Relaxed surfaces of Pt3S5Rb4 (R3c)

Miller indices refer to the conventional cell with roughly a = 10.3 Å, c = 44.1 Å. A slab's termination, or an adsorbate's site, needn't be the most stable one. Unless it was free, the lattice is the bulk crystal's, which may come from another functional.

A (0001) slab (12 Pt, 16 Rb and 20 S atoms), relaxed in r2SCAN with the first 18 atoms held:
48
Lattice="10.3275 0 0 -5.1638 8.9439 0 0 0 28.2063" pbc="T T F"
S 5.164 2.981 11.609
S 7.301 0.009 11.71
S 1.521 2.616 11.71
S 0 5.963 11.653
S 6.669 6.318 11.71
Rb 3.972 0.014 12.428
Rb 8.33 3.433 12.428
Rb 3.19 5.497 12.428
Rb 0 0 12.943
Rb 1.387 3.035 15.263
Rb -3.229 6.226 15.263
Rb 1.842 8.627 15.263
S 3.55 0.233 15.849
S 8.351 2.958 15.849
S 3.59 5.753 15.849
S 0 5.963 16.027
S 0 0 16.088
Rb 5.164 2.981 16.852
Rb -1.928 3.353 7.92
Rb 3.224 5.598 7.92
Rb -1.296 8.937 7.92
S 1.578 2.758 8.55
S -3.564 6.198 8.55
S 1.986 8.932 8.55
S 5.164 2.981 8.719
S 0 5.963 8.748
Rb 0 0 9.535
Pt 6.348 1.532 10.145
Pt 3.316 2.681 10.145
Pt 5.827 4.732 10.145
Pt 0.661 4.214 10.167
Pt -1.845 6.264 10.167
Pt 1.184 7.409 10.167
Pt 1.854 0.312 17.483
Pt 9.131 1.449 17.483
Pt -1.181 4.505 17.45
Pt 1.853 5.668 17.45
Pt 4.507 7.183 17.483
Pt -0.672 7.714 17.45
S 0 5.963 18.926
S 0 0 18.975
S 3.688 0.405 19.013
S 8.133 2.992 19.013
S 3.67 5.547 19.013
Rb 1.135 2.991 19.602
Rb -3.141 6.466 19.602
Rb 2.006 8.431 19.602
Rb 5.164 2.981 20.381

A (11-20) slab (24 Pt, 32 Rb and 40 S atoms), relaxed in r2SCAN with the first 60 atoms held:
96
Lattice="15.7947 0 0 -6.7528 16.5642 0 0 0 28.3813" pbc="T T F"
S 9.892 0.813 11.609
S 12.572 1.906 11.609
Rb 1.633 3.885 11.609
Rb 4.785 5.17 11.609
S 7.697 6.358 11.609
S 10.362 7.444 11.609
S -1.382 9.095 11.609
S 1.299 10.188 11.609
Rb 6.154 12.167 11.609
Rb 9.306 13.452 11.609
S -3.576 14.64 11.609
S -0.911 15.726 11.609
Pt 8.335 8.506 12.27
Pt 5.121 16.307 12.287
Pt 10.667 2.703 12.776
Pt 9.541 5.546 12.793
Rb 0.937 13.245 12.801
Rb -3.195 11.518 12.995
S 9.152 10.564 13.13
S 7.173 15.418 13.114
S 6.271 9.222 13.183
S 4.188 14.334 13.222
Rb 1.386 0.281 13.543
Rb -1.083 6.339 13.451
Pt -0.163 9.897 13.455
Pt -2.165 14.889 13.454
Rb 5.604 1.797 13.607
S 8.593 3.528 13.585
Rb 3.007 8.167 13.583
S 11.544 4.696 13.746
S 3.647 4.696 14.635
Rb 9.284 0.281 14.838
Rb 13.501 1.797 14.775
S 0.696 3.528 14.796
Rb 10.904 8.167 14.799
Rb 6.814 6.339 14.93
Pt 7.734 9.897 14.927
Pt 5.733 14.889 14.927
S -1.626 9.222 15.199
S -3.71 14.334 15.159
S 1.255 10.564 15.251
S -0.724 15.418 15.267
Rb 4.703 11.518 15.386
Pt 2.769 2.703 15.605
Pt 1.644 5.546 15.588
Rb 8.834 13.245 15.58
Pt 0.437 8.506 16.111
Pt -2.776 16.307 16.094
S 1.995 0.813 16.773
S 4.675 1.906 16.773
Rb 9.53 3.885 16.773
Rb 12.683 5.17 16.773
S -0.2 6.358 16.773
S 2.465 7.444 16.773
S 6.516 9.095 16.773
S 9.196 10.188 16.773
Rb -1.744 12.167 16.773
Rb 1.409 13.452 16.773
S 4.321 14.64 16.773
S 6.986 15.726 16.773
S 10.777 7.039 8.102
Rb -1.762 8.428 8.226
Rb -1.122 16.257 8.343
Rb 10.342 9.935 9.465
S 0.202 12.928 9.549
Rb 14.5 0.37 9.618
S -2.715 11.787 9.671
Pt 9.345 6.709 9.777
Pt 11.163 1.572 9.88
S -0.175 6.046 10.043
Rb 8.05 3.28 10.253
Rb 12.369 5.018 10.262
S 1.6 0.786 10.371
S 4.828 2.293 10.395
Pt -0.655 10.969 10.453
Pt -1.741 13.78 10.496
Pt 0.441 8.025 10.878
Pt 3.772 0.276 10.968
Pt 11.669 0.276 17.414
Pt 8.339 8.025 17.503
Pt 7.242 10.969 17.929
Pt 6.157 13.78 17.885
S 9.497 0.786 18.01
S 12.725 2.293 17.987
Rb 0.152 3.28 18.129
Rb 4.472 5.018 18.119
S 7.722 6.046 18.338
Pt 3.265 1.572 18.501
Pt 1.448 6.709 18.605
S 5.183 11.787 18.71
Rb 6.603 0.37 18.763
S 8.1 12.928 18.832
Rb 2.445 9.935 18.916
Rb 6.775 16.257 20.038
Rb 6.135 8.428 20.155
S 2.879 7.039 20.279

A (0001) slab (24 Pt, 32 Rb and 40 S atoms), relaxed in r2SCAN with the first 42 atoms held:
96
Lattice="10.3275 0 0 0 17.8878 0 0 0 30.526" pbc="T T F"
Pt 1.845 0.302 12.496
Pt 9.143 1.447 12.496
Pt 9.16 4.505 12.465
Pt 1.846 5.68 12.465
Pt 4.502 7.195 12.496
Pt 9.649 7.702 12.465
Pt 7.009 9.246 12.496
Pt 3.98 10.391 12.496
Pt 3.996 13.449 12.465
Pt 7.01 14.624 12.465
Pt 9.666 16.139 12.496
Pt 4.485 16.646 12.465
S 0 5.963 13.929
S 5.164 14.907 13.929
S 0 0 13.973
S 3.659 0.356 14.03
S 8.19 2.991 14.03
S 3.642 5.597 14.03
S 5.164 8.944 13.973
S 8.823 9.3 14.03
S 3.026 11.935 14.03
S 8.806 14.541 14.03
Rb 1.192 2.995 14.748
Rb 7.162 6.414 14.748
Rb 1.974 8.479 14.748
Rb 6.356 11.939 14.748
Rb 1.998 15.358 14.748
Rb 7.138 17.423 14.748
Rb 5.164 2.981 15.263
Rb 0 11.925 15.263
Rb 3.229 0.263 17.583
Rb 8.485 2.665 17.583
Rb 3.777 6.016 17.583
Rb 8.393 9.207 17.583
Rb 3.321 11.609 17.583
Rb 8.941 14.96 17.583
S 1.613 3.214 18.169
S 7.14 5.94 18.169
S 1.574 8.734 18.169
S 6.777 12.158 18.169
S 1.977 14.884 18.169
S 6.738 17.678 18.169
Rb 9.437 1.406 8.398
Rb 7.084 6.395 10.302
Rb 1.936 8.607 10.302
Rb 6.463 11.9 10.297
Rb 1.934 15.195 10.352
Rb 6.971 17.477 10.523
Rb 1.579 3.061 10.597
S 8.34 2.973 10.832
S 3.569 0.264 10.862
S 3.597 5.736 10.861
S 8.734 9.188 10.87
S 3.168 11.911 10.868
S 8.757 14.69 10.861
S 10.324 5.96 11.021
S 5.159 14.895 11.025
S 5.161 8.945 11.068
S 0.008 17.879 11.057
Rb 5.227 3.042 11.933
Rb 10.324 11.908 11.9
S 0.013 0.035 18.301
S 5.151 8.912 18.331
S 5.149 3.018 18.397
S 0.014 11.885 18.38
Rb 0.011 5.965 19.247
Rb 5.139 14.904 19.737
Pt 8.491 17.627 19.75
Pt 5.829 1.25 19.79
Pt 0.678 1.754 19.773
Pt 3.309 3.299 19.815
Pt 6.362 4.436 19.809
Pt 6.345 7.484 19.773
Pt 3.312 8.642 19.779
Pt 0.665 10.157 19.815
Pt 5.843 10.668 19.756
Pt 8.489 12.203 19.789
Pt 1.164 13.37 19.795
Pt 1.148 16.436 19.756
S 0.003 0.008 21.222
S 5.161 8.939 21.234
S 5.16 2.987 21.285
S 7.363 5.975 21.338
S 0.004 11.916 21.278
S 6.692 12.226 21.32
S 2.027 14.923 21.337
S 6.716 17.577 21.316
S 1.492 3.358 21.353
S 1.518 8.546 21.356
Rb 3.24 0.306 21.967
Rb 8.334 2.472 21.974
Rb 4.043 5.975 21.967
Rb 8.314 9.443 21.976
Rb 3.258 11.607 21.968
Rb 8.979 14.915 21.973
Rb 0.022 5.961 22.753

A (10-17) slab (24 Pt, 32 Rb and 40 S atoms), relaxed in r2SCAN with the first 42 atoms held:
96
Lattice="10.3275 0 0 -5.1638 25.4841 0 0 0 28.5598" pbc="T T F"
Pt 6.331 5.007 12.1
Rb 6.55 14.031 12.175
S 5.164 2.992 12.435
S 0 21.057 12.631
S 1.574 3.062 12.701
Pt -0.678 18.793 12.832
S 3.642 21.415 12.758
Rb 8.393 2.338 12.91
Rb -1.974 10.387 13.083
Pt 4.502 19.226 13.097
S 1.505 9.303 13.2
S 5.164 16.99 13.241
Rb 5.164 24.265 13.25
S -1.613 16.662 13.303
Rb 0 5.907 13.471
S 5.164 9.561 13.451
Rb 1.192 23.958 13.664
Pt 6.348 7.529 13.829
Pt 1.846 20.449 13.992
Rb 1.842 16.775 14.098
S 7.14 5.35 14.305
Rb 3.166 12.078 14.268
S -2.137 23.549 14.254
Pt 3.318 8.467 14.487
Rb 3.777 4.951 14.742
Pt -1.167 21.411 14.667
S 0 19.396 15.002
S 0 11.977 15.198
S 6.685 12.335 15.325
S 3.59 19.466 15.268
Pt 0.678 9.713 15.398
Rb -3.229 18.742 15.477
Rb 1.974 1.307 15.65
Pt 5.825 10.146 15.664
S 8.823 0.223 15.766
S 5.164 7.91 15.808
Rb 5.164 15.185 15.816
S 1.613 7.582 15.87
S 5.164 0.481 16.017
Rb 5.164 22.311 16.038
Rb -1.192 14.878 16.23
Pt -1.184 23.933 16.396
Rb 3.179 3.169 8.001
S 6.666 2.044 8.074
Rb -0.154 24.759 8.157
S 0.012 2.203 8.268
Pt 1.132 0.119 8.826
Rb 8.309 4.683 9.161
S -3.057 23.613 9.178
Pt 8.461 1.149 9.329
Rb 3.984 23.181 9.548
S 5.157 4.649 10.063
S 1.514 5.042 10.201
Pt 5.829 2.383 10.257
Pt 0.654 2.85 10.521
S -0.029 0.676 10.644
Rb 0.039 7.947 10.599
S 6.771 0.236 10.701
S -1.518 18.39 10.657
Rb 1.934 19.37 10.657
Rb 0.184 15.634 10.778
S 5.138 18.543 10.859
Rb 4.055 7.529 11.204
Pt 3.312 4.042 11.425
Pt 4.068 16.414 11.382
Rb -3.076 21.138 11.51
S 3.138 14.393 11.566
Rb 3.354 0.339 11.659
S 7.36 7.138 11.679
Pt -3.314 17.519 11.927
Pt -1.839 11.421 16.545
S 2.123 14.551 16.608
Rb 7.061 3.12 16.84
S -1.989 21.745 16.849
Rb 8.278 7.756 17.007
Pt 1.152 12.558 17.007
Pt 1.846 24.871 17.055
Rb 1.282 21.416 17.409
S 0.073 10.461 17.586
S 0.024 2.835 17.74
S 3.61 3.257 17.761
S 6.734 10.495 17.795
Rb 3.382 9.939 17.917
Pt 9.673 0.63 17.956
Pt 4.505 1.094 18.205
S 3.571 23.996 18.424
S -0.008 24.317 18.396
Rb 1.153 5.779 18.685
Pt 1.868 2.35 19.085
S 8.143 5.37 19.397
Rb -3.209 24.233 19.378
Pt 9.19 3.41 19.574
S -0.016 1.347 20.144
S 3.636 1.437 20.364
Rb 5.226 4.264 20.368
Rb 7.109 0.425 20.508

A (01-12) slab (24 Pt, 32 Rb and 40 S atoms), relaxed in r2SCAN with the first 40 atoms held:
96
Lattice="10.3275 0 0 0 15.7947 0 0 0 31.6532" pbc="T T F"
S 0 6.516 12.349
S 5.164 14.413 12.349
S 6.738 6.271 12.476
S 8.754 14.169 12.476
Pt 8.482 7.734 13.151
Pt 7.01 15.631 13.151
Rb 1.998 2.228 13.333
Rb 3.166 10.125 13.333
S 5.164 1.299 13.442
S 0 9.196 13.442
S 8.806 1.255 13.818
S 6.685 9.152 13.818
Pt 1.167 7.29 14.239
Pt 3.996 15.188 14.239
Rb 8.941 4.703 14.772
Rb 6.55 12.6 14.772
S 1.977 5.217 15.064
S 3.187 13.114 15.064
Rb 5.164 6.154 15.421
Rb 0 14.051 15.421
S 3.026 0.27 16.232
S 2.137 8.168 16.232
Rb 6.356 0.937 16.499
Rb 9.136 8.834 16.499
Rb 0 1.409 16.706
Rb 5.164 9.306 16.706
Pt 1.184 6.165 17.082
Pt 3.98 14.062 17.082
S 6.777 4.188 17.588
S 8.714 12.085 17.588
Rb 3.321 3.438 17.875
S 0 4.321 17.894
Rb 1.842 11.335 17.875
S 5.164 12.218 17.894
Pt 8.482 5.733 18.143
Pt 7.009 13.63 18.143
S 6.669 7.173 18.672
S 8.823 15.07 18.672
S 0 6.986 18.98
S 5.164 14.883 18.98
Rb 5.321 2.161 7.795
Rb 10.17 10.058 7.795
S 8.204 3.701 8.015
S 7.287 11.598 8.015
Rb 1.213 4.4 8.34
Rb 3.95 12.297 8.34
Pt 9.23 1.913 8.877
Pt 6.261 9.81 8.877
S 1.512 7.64 9.257
S 3.652 15.538 9.257
S 5.173 7.739 9.506
S 10.318 15.636 9.506
Rb 8.297 6.683 9.601
Rb 7.195 14.58 9.601
Pt 1.886 1.222 9.857
Pt 3.277 9.119 9.857
S 3.639 2.686 10.484
S 1.524 10.583 10.484
S 0.069 2.376 10.733
S 5.095 10.273 10.733
Pt 4.514 0.617 11.277
Pt 0.649 8.514 11.277
Rb 7.075 3.084 11.383
Rb 8.416 10.981 11.383
Rb 3.279 5.926 11.64
Rb 1.885 13.823 11.64
Pt 9.677 0.424 11.738
Pt 5.814 8.321 11.738
Pt 5.834 5.125 19.572
Pt 9.658 13.022 19.572
Rb 3.229 7.502 19.697
Rb 1.935 15.399 19.697
Pt 0.648 4.966 20.046
Pt 4.516 12.863 20.046
Rb 8.406 2.496 20.052
Rb 7.085 10.393 20.052
S 5.119 3.203 20.615
S 0.045 11.1 20.615
S 1.541 2.883 20.775
S 3.623 10.781 20.775
Pt 3.284 4.344 21.445
Pt 1.88 12.242 21.445
Rb 8.267 6.82 21.638
Rb 7.224 14.718 21.638
S 5.156 5.762 21.801
S 0.008 13.66 21.801
S 1.514 5.811 22.076
S 3.649 13.708 22.076
Pt 6.256 3.707 22.472
Pt 9.236 11.604 22.472
Rb 3.978 1.157 22.973
Rb 1.186 9.054 22.973
S 7.282 1.899 23.31
S 8.209 9.796 23.31
Rb 10.208 3.384 23.516
Rb 5.283 11.281 23.516
